Relaxed point defects in Li2HfN2 (P-3m1)

Each is one defect in a periodic cell, named by the atoms that it adds and removes. Nearby atoms may have rearranged, and its site needn't be the most stable one. Unless it was free, the lattice is the bulk crystal's, which may come from another functional.

N in place of one Hf atom (Hf17Li36N37, charge +1), loosely relaxed in r2SCAN:
90
Lattice="9.7317 0 0 4.8659 8.4279 0 0 0 10.8455" pbc="T T T"
Hf 8.202 2.714 0.045
Hf 11.275 2.718 0.042
Hf 6.594 5.48 0.021
Hf 12.881 5.476 0.005
Hf 9.738 5.668 0.003
Hf 6.492 0.094 0.147
Hf 3.263 0.094 0.154
N 4.864 6.847 0.782
N 4.864 0.93 1.226
N 9.729 3.737 1.208
N 3.28 3.805 1.221
N 6.439 3.803 1.22
N 11.384 6.55 1.183
N 8.072 6.55 1.184
N 1.814 1.042 1.292
N 7.914 1.042 1.295
Li 9.733 1.611 1.986
Li 6.39 7.624 1.955
Li 13.08 7.622 1.956
Li 3.322 1.966 2.132
Li 6.411 1.964 2.132
Li 8.152 4.667 2.117
Li 11.318 4.669 2.112
Li 4.859 4.484 2.173
Li 9.735 7.438 2.15
Li 1.686 0.98 3.346
Li 8.041 0.979 3.346
Li 9.732 3.632 3.312
Li 8.02 6.574 3.323
Li 11.439 6.573 3.323
Li 4.863 0.912 3.369
Li 3.198 3.772 3.4
Li 6.525 3.774 3.4
Li 4.866 6.549 3.454
N 9.73 1.857 4.242
N 4.864 4.691 4.222
N 8.112 4.686 4.236
N 11.349 4.684 4.235
N 6.471 7.493 4.216
N 9.731 7.49 4.224
N 12.992 7.49 4.218
N 3.255 1.887 4.253
N 6.474 1.885 4.253
Hf 9.731 0.04 5.388
Hf 1.622 2.812 5.445
Hf 4.863 2.778 5.428
Hf 8.104 2.809 5.445
Hf 9.732 5.603 5.364
Hf 8.099 8.421 5.428
Hf 11.353 8.421 5.428
Hf 3.248 5.62 5.453
Hf 6.481 5.618 5.457
N 1.606 0.931 6.626
N 4.861 0.923 6.619
N 8.12 0.933 6.626
N 3.232 3.734 6.631
N 6.494 3.737 6.632
N 9.729 3.772 6.605
N 4.861 6.523 6.618
N 8.084 6.574 6.637
N 11.37 6.574 6.636
Li 3.207 1.809 7.538
Li 6.518 1.812 7.537
Li 9.735 1.957 7.504
Li 4.863 4.55 7.483
Li 8.112 4.698 7.48
Li 11.354 4.693 7.476
Li 6.415 7.532 7.473
Li 9.724 7.514 7.455
Li 13.039 7.532 7.473
Li 4.857 6.33 8.6
Li 3.182 3.693 8.741
Li 6.548 3.703 8.741
Li 8.196 6.548 8.72
Li 11.241 6.54 8.704
Li 4.864 0.877 8.79
Li 9.73 3.85 8.761
Li 1.421 0.931 8.887
Li 8.305 0.938 8.872
N 9.734 2.111 9.605
N 4.856 4.618 9.639
N 8.084 4.766 9.632
N 11.373 4.769 9.625
N 3.227 1.825 9.674
N 6.5 1.828 9.675
N 6.046 7.488 9.721
N 9.727 7.489 9.657
N 13.404 7.501 9.728
N 4.865 7.395 10.379
Hf 4.872 2.829 10.768

N in place of one Hf atom (Hf17Li36N37, charge -1), loosely relaxed in r2SCAN:
90
Lattice="9.7317 0 0 4.8659 8.4279 0 0 0 10.8455" pbc="T T T"
Hf 4.875 2.836 0.043
Hf 9.738 5.638 0.031
N 4.85 7.683 0.695
N 4.872 0.972 1.181
N 9.734 3.727 1.181
N 3.287 3.8 1.181
N 6.454 3.793 1.188
N 8.099 6.53 1.181
N 11.37 6.529 1.182
N 1.797 1.002 1.266
N 7.943 1.005 1.268
N 4.857 6.724 1.383
Li 9.74 1.596 1.887
Li 8.081 4.654 2.035
Li 11.394 4.651 2.038
Li 9.735 7.541 2.044
Li 3.312 1.909 2.066
Li 6.425 1.906 2.072
Li 4.871 4.663 2.069
Li 6.66 7.646 2.089
Li 12.806 7.644 2.099
Li 1.648 1.03 3.338
Li 4.867 0.958 3.338
Li 8.096 1.031 3.339
Li 6.482 3.75 3.344
Li 9.736 3.659 3.262
Li 3.261 3.75 3.345
Li 8.131 6.514 3.313
Li 11.336 6.512 3.315
Li 4.87 6.595 3.452
N 3.263 1.896 4.247
N 6.481 1.893 4.247
N 9.737 1.879 4.238
N 4.873 4.712 4.216
N 8.113 4.673 4.214
N 11.364 4.673 4.214
N 6.506 7.502 4.193
N 9.737 7.5 4.195
N 12.969 7.5 4.194
Hf 3.242 0.001 5.386
Hf 6.501 0.002 5.383
Hf 9.739 0.031 5.446
Hf 8.12 2.821 5.415
Hf 11.357 2.824 5.414
Hf 6.497 5.624 5.41
Hf 9.735 5.611 5.392
Hf 12.978 5.624 5.411
Hf 4.875 2.807 5.483
N 1.612 0.927 6.593
N 4.87 0.938 6.605
N 8.128 0.926 6.592
N 3.243 3.759 6.621
N 6.497 3.762 6.62
N 9.735 3.771 6.597
N 4.87 6.568 6.579
N 8.128 6.56 6.574
N 11.346 6.559 6.575
Li 3.164 1.789 7.542
Li 6.587 1.787 7.545
Li 9.736 1.941 7.522
Li 8.104 4.697 7.484
Li 11.37 4.696 7.484
Li 6.534 7.458 7.499
Li 9.741 7.538 7.453
Li 12.944 7.463 7.498
Li 4.872 4.81 7.559
Li 3.255 3.671 8.722
Li 6.485 3.672 8.722
Li 8.229 6.568 8.707
Li 11.252 6.566 8.711
Li 4.872 0.96 8.769
Li 9.736 3.811 8.76
Li 1.423 0.815 8.915
Li 8.335 0.809 8.93
Li 4.871 6.803 8.949
N 3.23 1.862 9.628
N 6.513 1.865 9.628
N 9.738 2.056 9.593
N 4.873 4.746 9.649
N 8.132 4.702 9.595
N 11.343 4.703 9.595
N 6.666 7.384 9.555
N 12.819 7.387 9.564
N 9.74 7.484 9.631
Hf 6.647 5.585 10.624
Hf 12.833 5.575 10.63
Hf 3.218 0.017 10.79
Hf 6.523 0.016 10.792
Hf 1.576 2.707 10.84
Hf 8.174 2.715 10.838

N in place of one Hf atom (Hf17Li36N37, charge -3, atomic moments summing to 1.4 μB), loosely relaxed in r2SCAN:
90
Lattice="9.7317 0 0 4.8659 8.4279 0 0 0 10.8455" pbc="T T T"
Hf 4.852 2.799 0.01
N 1.24 0.777 0.678
N 9.759 3.728 1.14
N 11.351 6.549 1.146
N 8.114 6.561 1.148
N 4.898 0.963 1.165
N 7.994 0.989 1.204
N 3.271 3.737 1.163
N 6.486 3.74 1.182
N 4.85 6.416 1.212
N 1.966 0.975 1.711
Li 9.703 1.772 1.927
Li 13.097 7.562 1.949
Li 6.47 1.905 2.015
Li 4.883 4.636 2.018
Li 11.383 4.621 1.955
Li 8.095 4.662 2.008
Li 6.391 7.464 1.961
Li 9.703 7.541 1.965
Li 3.443 1.979 2.114
Li 11.387 6.565 3.232
Li 4.912 0.92 3.321
Li 8.077 0.957 3.289
Li 6.488 3.74 3.32
Li 9.748 3.702 3.257
Li 3.252 3.784 3.321
Li 4.854 6.501 3.295
Li 8.093 6.577 3.264
Li 1.678 0.95 3.504
N 3.296 1.897 4.244
N 6.494 1.877 4.236
N 9.731 1.875 4.198
N 4.874 4.675 4.238
N 8.118 4.681 4.19
N 11.37 4.687 4.181
N 6.492 7.47 4.212
N 9.746 7.497 4.181
N 12.981 7.49 4.194
Hf 9.743 5.619 5.35
Hf 3.271 0.001 5.418
Hf 1.638 2.821 5.41
Hf 8.141 2.803 5.408
Hf 6.5 5.642 5.408
Hf 12.978 5.628 5.395
Hf 4.87 8.425 5.404
Hf 11.371 8.42 5.391
Hf 4.867 2.805 5.456
N 1.635 0.94 6.481
N 4.877 0.915 6.609
N 8.127 0.922 6.579
N 6.507 3.75 6.609
N 3.237 3.758 6.607
N 9.748 3.761 6.561
N 4.865 6.571 6.581
N 8.134 6.557 6.568
N 11.351 6.55 6.568
Li 6.558 1.857 7.514
Li 8.091 4.678 7.459
Li 11.355 4.687 7.481
Li 4.896 4.75 7.513
Li 9.74 7.486 7.485
Li 12.949 7.471 7.505
Li 3.034 1.752 7.645
Li 9.93 1.802 7.602
Li 6.522 7.708 7.619
Li 4.915 0.972 8.732
Li 3.312 3.774 8.724
Li 9.646 3.82 8.683
Li 8.127 6.462 8.699
Li 8.204 0.902 8.791
Li 6.483 3.74 8.768
Li 11.322 6.54 8.764
Li 4.885 6.651 8.801
N 9.652 2.089 9.505
N 11.319 4.668 9.548
N 6.627 7.326 9.535
N 3.295 1.901 9.625
N 6.504 1.865 9.589
N 4.869 4.696 9.591
N 8.111 4.687 9.609
N 12.876 7.429 9.553
N 9.692 7.481 9.568
Hf 11.27 2.818 10.546
Li 14.421 8.327 10.614
Hf 8.066 8.367 10.595
Hf 6.57 0.025 10.826
Hf 8.125 2.76 10.779
Hf 6.458 5.647 10.786
Hf 9.714 5.612 10.811
Hf 3.309 5.678 10.828

N in place of one Hf atom (Hf17Li36N37, charge -5), relaxed in r2SCAN:
90
Lattice="9.7317 0 0 4.8659 8.4279 0 0 0 10.8455" pbc="T T T"
Hf 4.888 2.817 0.014
N 1.213 0.698 0.467
N 4.941 0.968 1.181
N 7.984 0.958 1.218
N 6.478 3.735 1.208
N 9.734 3.711 1.169
N 3.314 3.791 1.182
N 4.826 6.43 1.217
N 11.34 6.542 1.17
N 8.083 6.568 1.169
N 2.006 1.151 1.58
Li 9.785 1.597 1.801
Li 6.286 7.666 1.805
Li 13.06 7.537 1.941
Li 6.482 1.894 1.999
Li 11.369 4.623 1.953
Li 4.889 4.66 1.997
Li 8.1 4.671 1.982
Li 9.692 7.528 1.954
Li 3.468 1.999 2.065
Li 9.734 3.625 3.216
Li 8.013 6.608 3.217
Li 11.383 6.566 3.226
Li 4.91 0.925 3.302
Li 8.097 0.977 3.27
Li 6.492 3.741 3.313
Li 3.262 3.786 3.302
Li 4.896 6.517 3.268
Li 1.716 0.988 3.403
N 6.495 1.88 4.247
N 9.732 1.869 4.239
N 4.881 4.68 4.248
N 8.111 4.677 4.201
N 11.375 4.682 4.176
N 6.488 7.486 4.239
N 9.743 7.503 4.175
N 12.982 7.492 4.196
N 3.305 1.906 4.258
Hf 9.736 5.616 5.322
Hf 0.015 0.005 5.394
Hf 3.266 0.001 5.41
Hf 1.637 2.821 5.41
Hf 8.139 2.797 5.428
Hf 3.255 5.634 5.392
Hf 6.495 5.642 5.425
Hf 11.378 8.425 5.391
Hf 4.866 2.804 5.459
N 1.638 0.942 6.488
N 9.751 3.772 6.549
N 4.877 0.916 6.609
N 8.117 0.919 6.58
N 3.235 3.758 6.609
N 6.508 3.753 6.624
N 4.861 6.562 6.579
N 8.147 6.554 6.55
N 11.357 6.553 6.55
Li 6.54 1.845 7.544
Li 4.87 4.734 7.544
Li 8.118 4.686 7.491
Li 11.356 4.698 7.493
Li 9.752 7.48 7.493
Li 12.955 7.476 7.518
Li 9.939 1.801 7.635
Li 6.534 7.7 7.634
Li 3.028 1.745 7.677
Li 9.7 3.819 8.735
Li 8.162 6.488 8.738
Li 4.878 0.937 8.786
Li 8.208 0.906 8.821
Li 6.501 3.748 8.79
Li 3.253 3.75 8.787
Li 11.338 6.542 8.778
Li 4.893 6.646 8.819
N 9.599 2.117 9.487
N 6.634 7.248 9.488
N 12.878 7.43 9.541
N 3.311 1.908 9.644
N 6.489 1.863 9.59
N 4.86 4.68 9.59
N 8.132 4.69 9.608
N 11.327 4.689 9.569
N 9.728 7.462 9.57
Hf 3.104 0.02 10.74
Hf 1.572 2.671 10.737
Li 14.334 8.253 10.684
Hf 6.541 0.018 10.825
Hf 8.168 2.761 10.783
Hf 3.292 5.646 10.826
Hf 9.743 5.62 10.766
Hf 6.483 5.683 10.78

N in place of one Hf atom (Hf17Li36N37, charge -2, atomic moments summing to 0.7 μB), loosely relaxed in r2SCAN:
90
Lattice="9.7317 0 0 4.8659 8.4279 0 0 0 10.8455" pbc="T T T"
Hf 4.876 2.833 0.018
Hf 9.743 5.667 0.014
Hf 1.587 2.744 0.113
Hf 8.164 2.737 0.113
Li 9.745 0.537 0.258
N 4.864 7.103 0.613
N 1.785 1.009 1.22
N 4.87 0.98 1.203
N 7.957 1.006 1.223
N 3.259 3.789 1.211
N 6.481 3.788 1.214
N 9.733 3.849 1.178
N 8.089 6.562 1.192
N 11.384 6.567 1.193
N 4.875 6.408 1.622
Li 3.299 1.892 2.083
Li 6.439 1.888 2.085
Li 4.867 4.55 2.135
Li 8.106 4.725 2.063
Li 11.371 4.725 2.065
Li 9.735 7.546 2.053
Li 6.566 7.66 2.082
Li 12.907 7.658 2.092
Li 1.432 1.161 3.191
Li 8.305 1.159 3.197
Li 9.737 3.566 3.202
Li 4.867 0.98 3.343
Li 8.097 6.563 3.32
Li 11.371 6.565 3.321
Li 3.221 3.76 3.372
Li 6.519 3.762 3.37
Li 4.876 6.566 3.517
N 8.112 4.698 4.233
N 11.364 4.699 4.232
N 6.492 7.523 4.23
N 9.737 7.522 4.197
N 12.988 7.522 4.227
N 3.243 1.92 4.253
N 6.497 1.921 4.252
N 4.873 4.696 4.267
N 9.737 1.923 4.351
Hf 3.228 0.042 5.374
Hf 6.512 0.042 5.375
Hf 8.124 2.838 5.448
Hf 11.35 2.839 5.45
Hf 9.737 5.631 5.386
Hf 9.739 0.041 5.459
Hf 4.87 2.842 5.485
Hf 6.499 5.641 5.456
Hf 12.975 5.637 5.456
N 1.626 0.952 6.63
N 4.871 0.961 6.608
N 8.115 0.951 6.627
N 9.735 3.794 6.635
N 4.871 6.587 6.613
N 8.128 6.578 6.584
N 11.345 6.577 6.582
N 3.245 3.781 6.654
N 6.493 3.783 6.653
Li 9.738 7.56 7.449
Li 3.207 1.825 7.546
Li 6.54 1.827 7.545
Li 8.13 4.721 7.516
Li 11.347 4.72 7.516
Li 6.529 7.489 7.523
Li 12.944 7.489 7.521
Li 9.736 1.936 7.56
Li 4.871 4.821 7.603
Li 8.222 6.591 8.724
Li 11.25 6.591 8.722
Li 4.874 0.964 8.784
Li 3.226 3.694 8.757
Li 6.517 3.695 8.757
Li 9.737 3.785 8.825
Li 1.51 0.898 8.898
Li 8.233 0.896 8.902
Li 4.868 6.85 9.023
N 3.245 1.895 9.646
N 6.495 1.901 9.643
N 8.136 4.741 9.607
N 11.342 4.735 9.609
N 6.673 7.425 9.566
N 12.795 7.425 9.556
N 9.735 7.52 9.62
N 9.738 2.015 9.675
N 4.873 4.731 9.666
Hf 6.633 5.595 10.661
Hf 12.849 5.596 10.66
Hf 3.221 0.038 10.816
Hf 6.527 0.036 10.815

N in place of one Hf atom (Hf17Li36N37, charge -4, atomic moments summing to 0.7 μB), loosely relaxed in r2SCAN:
90
Lattice="9.7317 0 0 4.8659 8.4279 0 0 0 10.8455" pbc="T T T"
N 1.528 1.201 0.891
N 9.725 3.771 1.122
N 11.368 6.575 1.146
N 4.882 0.989 1.156
N 8.015 1.017 1.193
N 3.259 3.745 1.16
N 6.479 3.729 1.185
N 4.861 6.396 1.235
N 8.149 6.415 1.171
N 2.131 0.378 1.732
Li 9.723 1.846 1.878
Li 11.363 4.632 1.918
Li 13.139 7.601 1.883
Li 3.256 1.929 2.012
Li 6.463 1.897 2
Li 4.873 4.621 2.001
Li 8.106 4.633 1.977
Li 9.702 7.54 1.95
Li 6.45 7.133 2.126
Li 9.732 3.723 3.249
Li 11.402 6.57 3.215
Li 4.842 0.951 3.281
Li 8.097 0.97 3.266
Li 6.488 3.742 3.314
Li 3.252 3.772 3.295
Li 4.772 6.483 3.307
Li 8.168 6.533 3.289
Li 1.633 0.834 3.447
N 3.26 1.893 4.229
N 6.483 1.877 4.227
N 9.732 1.873 4.185
N 4.863 4.671 4.24
N 8.113 4.673 4.208
N 11.362 4.69 4.176
N 9.738 7.497 4.178
N 12.976 7.493 4.197
N 6.481 7.424 4.267
Hf 1.632 2.795 5.361
Hf 4.861 2.807 5.445
Hf 8.127 2.8 5.415
Hf 6.49 5.645 5.416
Hf 9.744 5.607 5.368
Hf 12.967 5.611 5.406
Hf 4.856 8.402 5.417
Hf 8.12 8.417 5.424
Hf 11.359 8.426 5.362
N 1.624 0.942 6.477
N 9.737 3.754 6.55
N 4.865 0.911 6.584
N 8.12 0.918 6.572
N 6.494 3.737 6.611
N 3.233 3.757 6.585
N 11.344 6.546 6.556
N 4.847 6.565 6.597
N 8.132 6.559 6.58
Li 6.532 1.843 7.516
Li 8.081 4.704 7.478
Li 11.356 4.674 7.482
Li 4.897 4.756 7.523
Li 9.745 7.49 7.497
Li 12.936 7.474 7.51
Li 3.046 1.788 7.615
Li 9.929 1.819 7.599
Li 6.51 7.756 7.676
Li 3.325 3.794 8.715
Li 9.641 3.83 8.679
Li 8.115 6.538 8.745
Li 8.2 0.914 8.795
Li 4.873 0.959 8.754
Li 6.489 3.743 8.771
Li 11.323 6.548 8.769
Li 4.876 6.674 8.834
N 9.652 2.075 9.512
N 11.355 4.712 9.509
N 6.504 1.871 9.575
N 3.335 1.957 9.554
N 4.875 4.718 9.585
N 8.105 4.712 9.566
N 6.582 7.388 9.622
N 9.716 7.506 9.578
N 12.888 7.457 9.556
Hf 11.29 2.83 10.501
Li 9.729 0.064 10.585
Hf 3.11 0.032 10.721
Hf 6.546 0.02 10.79
Hf 4.844 2.8 10.84
Hf 8.117 2.77 10.796
Hf 6.464 5.645 10.796
Hf 9.681 5.644 10.799
Hf 3.293 5.688 10.818

Li in place of one N atom (Hf18Li37N35, charge +4), loosely relaxed in r2SCAN:
90
Lattice="9.7317 0 0 4.8659 8.4279 0 0 0 10.8455" pbc="T T T"
Hf 3.251 0.013 0.028
Hf 6.482 0.017 0.03
Hf 9.731 5.637 0.037
N 4.864 0.967 1.21
N 3.252 3.77 1.179
N 6.478 3.771 1.18
N 9.731 3.784 1.211
N 8.124 6.557 1.201
N 11.338 6.555 1.201
N 1.569 0.929 1.302
N 8.154 0.925 1.298
N 4.865 6.596 1.251
Li 9.724 2.028 1.935
Li 3.287 1.968 2.028
Li 6.444 1.972 2.03
Li 4.864 4.67 2.037
Li 8.036 4.696 2.034
Li 11.428 4.7 2.035
Li 6.588 7.336 2.031
Li 12.878 7.332 2.03
Li 9.733 7.516 2.077
Li 4.868 8.356 2.559
Li 2.031 0.802 3.239
Li 7.691 0.79 3.234
Li 9.734 4.109 3.239
Li 4.865 0.942 3.334
Li 3.234 3.756 3.331
Li 6.494 3.758 3.333
Li 8.169 6.566 3.345
Li 11.3 6.567 3.349
Li 4.866 6.403 3.354
N 6.423 7.526 4.206
N 13.041 7.53 4.202
N 3.243 1.918 4.267
N 6.493 1.916 4.269
N 4.865 4.681 4.271
N 8.097 4.676 4.267
N 11.366 4.678 4.262
N 9.733 7.511 4.265
Hf 4.866 2.812 5.378
Hf 6.512 5.644 5.383
Hf 12.953 5.641 5.385
Hf 3.264 0.018 5.482
Hf 6.466 0.019 5.486
Hf 9.732 5.646 5.484
Hf 1.756 2.903 5.578
Hf 7.974 2.901 5.576
Hf 4.863 8.292 5.581
N 4.863 0.94 6.632
N 1.589 0.969 6.58
N 8.136 0.964 6.585
N 9.731 3.72 6.585
N 6.499 3.768 6.647
N 4.867 6.58 6.644
N 8.104 6.577 6.622
N 11.358 6.575 6.621
N 3.232 3.765 6.652
Li 9.731 1.888 7.506
Li 4.86 4.693 7.54
Li 3.296 1.866 7.582
Li 6.435 1.87 7.582
Li 8.1 4.754 7.58
Li 11.363 4.755 7.584
Li 6.534 7.484 7.576
Li 9.728 7.511 7.56
Li 12.931 7.479 7.578
Li 4.866 0.923 8.824
Li 1.62 0.967 8.784
Li 8.108 0.965 8.78
Li 3.234 3.754 8.788
Li 6.492 3.759 8.785
Li 9.731 3.751 8.783
Li 4.867 6.572 8.774
Li 8.133 6.587 8.823
Li 11.325 6.591 8.823
N 4.865 4.711 9.64
N 3.233 1.882 9.672
N 6.501 1.882 9.67
N 9.733 1.89 9.664
N 8.104 4.693 9.659
N 11.359 4.694 9.66
N 6.489 7.521 9.662
N 9.732 7.524 9.689
N 12.975 7.52 9.661
Hf 9.73 0.006 10.774
Hf 4.864 2.83 10.832
Hf 8.097 2.845 10.821
Hf 11.36 2.844 10.827
Hf 3.247 5.622 10.821
Hf 6.481 5.623 10.824

Li in place of one N atom (Hf18Li37N35, charge +3, atomic moments summing to 0.4 μB), loosely relaxed in r2SCAN:
90
Lattice="9.7317 0 0 4.8659 8.4279 0 0 0 10.8455" pbc="T T T"
Hf 3.248 0.014 0.02
Hf 6.482 0.016 0.018
Hf 9.731 5.635 0.028
N 4.864 0.961 1.203
N 3.249 3.764 1.185
N 6.482 3.765 1.186
N 9.731 3.779 1.207
N 8.124 6.558 1.197
N 11.337 6.556 1.196
N 1.578 0.926 1.282
N 8.148 0.926 1.279
N 4.864 6.601 1.254
Li 3.281 1.942 2.043
Li 6.45 1.941 2.043
Li 9.73 2.022 1.975
Li 4.866 4.667 2.048
Li 6.602 7.372 2.042
Li 12.857 7.375 2.041
Li 8.066 4.697 2.052
Li 11.398 4.701 2.054
Li 9.736 7.517 2.076
Li 4.861 8.367 2.594
Li 1.912 0.894 3.294
Li 4.865 0.945 3.34
Li 7.82 0.893 3.295
Li 3.23 3.756 3.338
Li 6.496 3.753 3.336
Li 9.736 3.965 3.297
Li 8.164 6.565 3.345
Li 4.859 6.406 3.356
Li 11.309 6.563 3.354
N 6.434 7.522 4.204
N 13.026 7.53 4.195
N 3.251 1.91 4.263
N 6.484 1.909 4.262
N 4.866 4.681 4.263
N 8.098 4.682 4.265
N 11.36 4.688 4.258
N 9.732 7.509 4.256
Hf 4.869 2.818 5.392
Hf 6.511 5.647 5.385
Hf 12.961 5.644 5.4
Hf 3.265 0.017 5.462
Hf 6.472 0.017 5.462
Hf 9.733 5.646 5.463
Hf 1.728 2.888 5.559
Hf 8.001 2.89 5.559
Hf 4.866 8.324 5.559
N 4.863 0.94 6.63
N 1.595 0.965 6.59
N 8.129 0.961 6.596
N 9.73 3.728 6.597
N 3.226 3.761 6.638
N 6.5 3.757 6.64
N 4.859 6.586 6.633
N 8.101 6.575 6.621
N 11.358 6.573 6.621
Li 9.731 1.888 7.51
Li 4.866 4.699 7.527
Li 9.73 7.509 7.541
Li 3.288 1.867 7.565
Li 6.445 1.868 7.563
Li 8.102 4.747 7.566
Li 11.357 4.745 7.569
Li 6.526 7.488 7.562
Li 12.937 7.488 7.561
Li 4.866 0.926 8.809
Li 1.62 0.964 8.778
Li 8.108 0.963 8.776
Li 3.236 3.756 8.783
Li 6.492 3.755 8.781
Li 9.729 3.751 8.784
Li 4.864 6.57 8.773
Li 8.127 6.583 8.811
Li 11.332 6.584 8.81
N 4.866 4.708 9.647
N 3.235 1.884 9.666
N 6.499 1.883 9.666
N 9.733 1.888 9.663
N 8.103 4.691 9.659
N 11.361 4.692 9.659
N 6.488 7.515 9.658
N 9.732 7.519 9.677
N 12.976 7.514 9.659
Hf 9.73 0.009 10.783
Hf 4.864 2.823 10.836
Hf 8.101 2.837 10.834
Hf 11.36 2.838 10.836
Hf 6.486 5.624 10.83
Hf 12.974 5.625 10.831

Li in place of one N atom (Hf18Li37N35, charge +1, atomic moments summing to 0.7 μB), loosely relaxed in r2SCAN:
90
Lattice="9.7317 0 0 4.8659 8.4279 0 0 0 10.8455" pbc="T T T"
Hf 3.248 0.014 0.01
Hf 6.483 0.015 0.005
Hf 9.732 5.634 0.023
N 4.864 0.955 1.198
N 3.245 3.76 1.188
N 6.487 3.759 1.189
N 9.731 3.778 1.193
N 8.125 6.559 1.194
N 11.336 6.558 1.193
N 1.589 0.927 1.255
N 8.142 0.931 1.257
N 4.864 6.601 1.254
Li 9.734 2.018 2.013
Li 3.271 1.92 2.066
Li 6.457 1.914 2.066
Li 4.866 4.661 2.068
Li 8.089 4.693 2.078
Li 11.373 4.695 2.08
Li 6.61 7.405 2.059
Li 12.843 7.416 2.058
Li 9.737 7.514 2.089
Li 4.861 8.37 2.704
Li 1.821 0.963 3.343
Li 7.916 0.975 3.348
Li 9.733 3.876 3.342
Li 4.861 0.949 3.362
Li 6.497 3.749 3.358
Li 3.232 3.756 3.36
Li 4.854 6.405 3.369
Li 8.148 6.564 3.364
Li 11.323 6.558 3.374
N 3.254 1.899 4.249
N 6.47 1.899 4.241
N 4.863 4.675 4.233
N 8.096 4.695 4.245
N 11.354 4.697 4.244
N 6.436 7.513 4.173
N 9.731 7.508 4.246
N 13.015 7.53 4.172
Hf 6.48 0.019 5.445
Hf 4.871 2.824 5.416
Hf 6.494 5.64 5.398
Hf 9.729 5.642 5.445
Hf 12.97 5.638 5.423
Hf 3.254 0.017 5.456
Hf 1.684 2.865 5.497
Hf 8.05 2.878 5.514
Hf 4.869 8.378 5.537
N 1.633 0.947 6.618
N 4.869 0.942 6.649
N 8.103 0.945 6.617
N 9.731 3.766 6.612
N 8.099 6.576 6.627
N 11.366 6.577 6.64
N 6.496 3.749 6.658
N 3.232 3.762 6.651
N 4.857 6.586 6.652
Li 3.271 1.872 7.531
Li 6.462 1.868 7.527
Li 9.736 1.897 7.475
Li 4.869 4.7 7.511
Li 8.103 4.738 7.535
Li 11.352 4.731 7.535
Li 6.52 7.486 7.533
Li 9.732 7.504 7.511
Li 12.943 7.492 7.532
Li 4.865 0.933 8.777
Li 1.62 0.955 8.763
Li 8.115 0.959 8.759
Li 3.24 3.759 8.77
Li 6.491 3.753 8.772
Li 9.727 3.755 8.769
Li 4.863 6.572 8.769
Li 8.124 6.58 8.787
Li 11.339 6.576 8.783
N 3.239 1.884 9.664
N 6.497 1.881 9.665
N 9.734 1.887 9.654
N 4.866 4.707 9.665
N 8.103 4.693 9.661
N 11.36 4.693 9.66
N 6.49 7.509 9.663
N 9.734 7.516 9.668
N 12.974 7.51 9.662
Hf 9.728 0.016 10.81
Hf 4.865 2.819 10.842
Hf 8.104 2.827 10.84
Hf 11.355 2.831 10.837
Hf 6.488 5.626 10.837
Hf 12.974 5.63 10.841

Li in place of one Hf atom (Hf17Li37N36, charge -3), loosely relaxed in r2SCAN:
90
Lattice="9.7317 0 0 4.8659 8.4279 0 0 0 10.8455" pbc="T T T"
Hf 4.874 2.814 0.031
Li 4.873 8.426 0.002
N 1.729 0.993 1.243
N 4.87 0.954 1.198
N 8.01 0.993 1.244
N 3.267 3.734 1.201
N 6.475 3.733 1.202
N 9.733 3.731 1.208
N 4.871 6.434 1.246
N 8.103 6.555 1.207
N 11.371 6.56 1.208
Li 9.738 1.73 1.957
Li 3.275 1.886 2.04
Li 6.464 1.886 2.041
Li 4.87 4.648 2.042
Li 8.104 4.673 2.029
Li 11.373 4.671 2.026
Li 9.736 7.507 2.025
Li 6.373 7.562 1.96
Li 13.099 7.559 1.972
Li 4.869 0.942 3.321
Li 1.659 0.953 3.307
Li 8.082 0.955 3.307
Li 3.254 3.739 3.322
Li 6.487 3.739 3.322
Li 9.737 3.689 3.277
Li 4.874 6.516 3.308
Li 8.068 6.578 3.277
Li 11.403 6.578 3.28
N 9.737 1.87 4.234
N 8.11 4.675 4.218
N 11.365 4.678 4.216
N 6.494 7.495 4.235
N 9.738 7.499 4.213
N 12.986 7.493 4.239
N 3.259 1.878 4.251
N 6.484 1.877 4.25
N 4.873 4.671 4.25
Hf 0.012 0.003 5.419
Hf 1.623 2.805 5.419
Hf 8.118 2.801 5.42
Hf 3.25 5.614 5.417
Hf 6.491 5.622 5.417
Hf 9.735 5.621 5.383
Hf 8.116 8.425 5.42
Hf 11.356 8.425 5.418
Hf 4.873 2.81 5.459
N 1.626 0.932 6.605
N 4.871 0.928 6.623
N 8.117 0.927 6.602
N 3.239 3.745 6.621
N 6.5 3.748 6.621
N 9.734 3.754 6.588
N 8.121 6.547 6.589
N 11.351 6.547 6.588
N 4.868 6.558 6.601
Li 9.736 1.912 7.533
Li 8.121 4.686 7.519
Li 11.353 4.686 7.516
Li 6.526 7.468 7.533
Li 9.738 7.483 7.515
Li 12.947 7.469 7.534
Li 3.206 1.847 7.561
Li 6.543 1.845 7.56
Li 4.871 4.738 7.558
Li 4.872 0.918 8.81
Li 3.237 3.752 8.81
Li 6.504 3.75 8.811
Li 9.738 3.779 8.797
Li 8.145 6.538 8.797
Li 11.331 6.537 8.799
Li 1.51 0.865 8.87
Li 8.239 0.861 8.879
Li 4.87 6.7 8.884
N 3.241 1.867 9.632
N 6.503 1.866 9.628
N 9.739 1.994 9.595
N 4.872 4.691 9.625
N 8.135 4.694 9.641
N 11.343 4.689 9.637
N 6.598 7.429 9.595
N 12.878 7.43 9.595
N 9.736 7.472 9.638
Hf 1.589 2.744 10.841
Hf 8.149 2.74 10.839
Hf 9.743 5.618 10.807
Hf 3.293 5.68 10.844
Hf 6.447 5.679 10.841
Hf 8.036 8.425 10.839
Hf 11.437 8.427 10.842
